Relaxed point defects in CdBeTe2 (Pna21)

Each is one defect in a periodic cell, named by the atoms that it adds and removes. Nearby atoms may have rearranged, and its site needn't be the most stable one. Unless it was free, the lattice is the bulk crystal's, which may come from another functional.

In in place of one Cd atom (Be12Cd11InTe24, charge +1), loosely relaxed in r2SCAN+rVV10:
48
Lattice="-7.3258 0 7.0442 0 -8.611 7.0442 7.3258 8.611 7.0442" pbc="T T T"
Cd -0.661 -1.071 3.552
Te 0.728 1.257 4.237
Te 0.433 -3.432 4.606
Te -3.254 -0.878 4.613
Be 0.557 -3.2 7.039
Be -3.12 -1.092 7.043
Cd 4.298 3.234 7.021
Cd 0.648 1.084 7.055
Te -0.768 -1.271 7.74
Te 2.904 5.578 7.741
Te -4.417 -3.036 7.757
Te 6.579 7.367 7.754
Te -0.451 -5.202 8.123
Te -4.12 0.894 8.11
Te 3.23 0.877 8.14
Te -0.45 3.429 8.142
Cd 2.993 5.37 10.539
Be -4.216 -7.533 10.599
Be -0.564 -5.417 10.604
Cd -4.304 -3.227 10.562
Cd 2.997 -3.241 10.564
Cd -0.664 -1.08 10.553
Be -4.249 1.084 10.6
Be 3.086 1.084 10.584
Be -0.568 3.207 10.584
Be 6.736 3.235 10.599
Te -2.917 -5.59 11.267
Te 0.727 1.257 11.266
Te -2.921 3.021 11.253
Te 4.397 3.029 11.269
Te 0.413 -3.437 11.649
Te -3.244 -0.858 11.663
Te 4.061 -0.864 11.672
Te 0.426 5.174 11.666
In -6.686 -7.537 14.08
Cd -3.004 -5.319 14.06
Be 0.546 -3.216 14.101
Be -3.121 -1.073 14.108
Be 4.178 -1.059 14.102
Cd 0.617 1.1 14.066
Cd 4.255 3.224 14.056
Be 0.575 5.398 14.101
Te -4.439 -3.024 14.803
Te -0.757 -1.265 14.772
Te 3.204 0.88 15.195
Te -0.449 3.459 15.204
Cd -0.709 -1.128 17.584
Te 0.714 1.247 18.34

In in place of one Cd atom (Be12Cd11InTe24, charge -1), loosely relaxed in r2SCAN+rVV10:
48
Lattice="-7.3258 0 7.0442 0 -8.611 7.0442 7.3258 8.611 7.0442" pbc="T T T"
Cd -0.602 -1.085 3.587
Te 0.762 1.282 4.253
Te -3.2 -0.861 4.648
Te 0.464 -3.458 4.654
Cd 0.659 1.114 7.049
Cd 4.315 3.245 7.022
Be 0.562 -3.157 7.117
Be -3.161 -0.963 7.12
Te -4.416 -2.994 7.783
Te -0.77 -1.209 7.754
Te 2.873 5.556 7.761
Te 6.575 7.14 7.868
Te -4.377 0.869 8.08
Te -0.321 -5.099 8.224
Te 3.253 0.885 8.162
Te -0.49 3.427 8.15
Be -4.104 -7.528 10.544
Cd 3.046 -3.229 10.549
Be -4.215 1.072 10.494
Be -0.524 -5.352 10.618
Cd -4.289 -3.243 10.585
Cd -0.647 -1.076 10.554
Be 3.15 1.093 10.621
Be -0.538 3.206 10.592
Be 6.831 3.181 10.553
Cd 3.036 5.404 10.562
Te -2.862 -5.572 11.296
Te 0.777 1.252 11.285
Te -2.898 3.007 11.257
Te 4.446 3.072 11.273
Te 0.469 -3.403 11.687
Te -3.229 -0.853 11.66
Te 4.164 -0.884 11.677
Te 0.448 5.176 11.662
In 6.415 1.107 13.495
Cd -3.123 -5.484 14.125
Be 0.533 -3.242 14.122
Be 4.256 -1.154 14.144
Be -3.107 -1.066 14.104
Cd 0.696 1.023 14.103
Cd 4.384 3.36 14.149
Be 0.578 5.32 14.108
Te -4.397 -3.015 14.792
Te -0.751 -1.295 14.774
Te 3.31 0.881 15.156
Te -0.415 3.367 15.152
Cd -0.552 -1.044 17.569
Te 0.89 1.275 18.249

In in place of one Cd atom (Be24Cd23InTe48, atomic moments summing to 0.6 μB), relaxed in r2SCAN+rVV10:
96
Lattice="-7.3258 -8.611 -7.0442 -7.3258 8.611 -7.0442 14.6516 0 -7.0442" pbc="T T T"
Cd 3.009 -3.245 -17.607
Cd -0.658 -1.084 -17.581
Be -4.199 1.085 -17.586
Be 3.143 1.092 -17.579
Te 0.776 1.268 -16.93
Te 0.431 -3.436 -16.506
Te -3.247 -0.885 -16.507
Te 4.089 -0.885 -16.512
Cd 4.302 -5.367 -14.094
Be 0.534 -3.215 -14.059
Be -10.443 -1.095 -14.065
Be -3.127 -1.088 -14.06
Be 4.197 -1.083 -14.062
Cd -6.677 1.07 -14.089
Cd 0.649 1.07 -14.118
Cd -3.022 3.24 -14.082
Cd 4.317 3.245 -14.079
Be 0.516 5.391 -14.052
Te -4.441 -3.04 -13.371
Te 2.876 -3.034 -13.37
Te -8.098 -1.268 -13.373
Te -0.779 -1.258 -13.375
Te 6.545 -1.235 -13.372
Te 2.849 5.556 -13.365
Te 6.471 7.179 -13.318
Te 3.256 -7.735 -12.992
Te -0.417 -5.191 -12.985
Te -11.336 0.896 -12.974
Te -4.095 0.88 -12.991
Te 3.223 0.887 -13.001
Te -7.75 3.429 -12.991
Te -0.436 3.412 -12.992
Te 6.901 3.392 -12.986
Te 6.849 -5.035 -12.936
Cd -4.322 -3.238 -10.566
Cd 3.005 -3.244 -10.568
Cd 10.327 -3.243 -10.561
Cd -7.98 -1.062 -10.57
Cd -0.652 -1.065 -10.569
Cd 6.677 -1.066 -10.57
Cd -4.316 5.366 -10.567
Cd 3.01 5.365 -10.567
Cd -0.653 7.539 -10.561
Be -7.858 -5.387 -10.549
Be -0.531 -5.396 -10.537
Be 6.777 -5.366 -10.515
Be -4.199 1.087 -10.544
Be 3.124 1.086 -10.548
Be 10.458 1.085 -10.541
Be -7.859 3.211 -10.542
Be -0.536 3.207 -10.54
Be 6.797 3.205 -10.537
Te -2.882 -5.571 -9.853
Te -6.544 1.263 -9.855
Te 4.445 3.033 -9.854
Te 0.78 -7.35 -9.849
Te 4.433 -5.575 -9.837
Te 0.781 1.261 -9.843
Te 8.114 1.26 -9.842
Te -10.207 3.044 -9.838
Te -2.884 3.035 -9.845
Te -6.904 -3.417 -9.466
Te 0.421 -3.42 -9.468
Te 7.749 -3.414 -9.451
Te -3.236 -0.881 -9.469
Te 4.09 -0.884 -9.477
Te 11.416 -0.888 -9.465
Te -6.897 5.177 -9.467
Te 0.425 5.181 -9.473
Te -3.24 7.727 -9.47
Cd -3.002 -5.341 -7.056
Cd -6.663 1.064 -7.05
Cd 4.328 3.245 -7.05
In -6.742 -7.551 -6.982
Be -6.785 -3.155 -7.024
Be 0.539 -3.211 -7.019
Be -3.117 -1.08 -7.017
Be 4.207 -1.087 -7.028
Be 11.491 -1.123 -7.018
Cd 0.657 1.071 -7.037
Cd 7.991 1.065 -7.042
Cd -3.007 3.247 -7.044
Be -6.786 5.335 -7.02
Be 0.541 5.396 -7.025
Te -4.443 -3.023 -6.319
Te 2.884 -3.032 -6.326
Te -0.773 -1.261 -6.322
Te 6.547 -1.259 -6.321
Te -4.448 5.572 -6.321
Te 3.251 0.885 -5.965
Te -0.424 3.432 -5.951
Te -4.076 0.89 -5.947
Cd -0.652 -1.079 -3.515
Be 3.146 1.086 -3.518
Te 0.796 1.27 -2.876
Te -2.878 3.036 -2.805
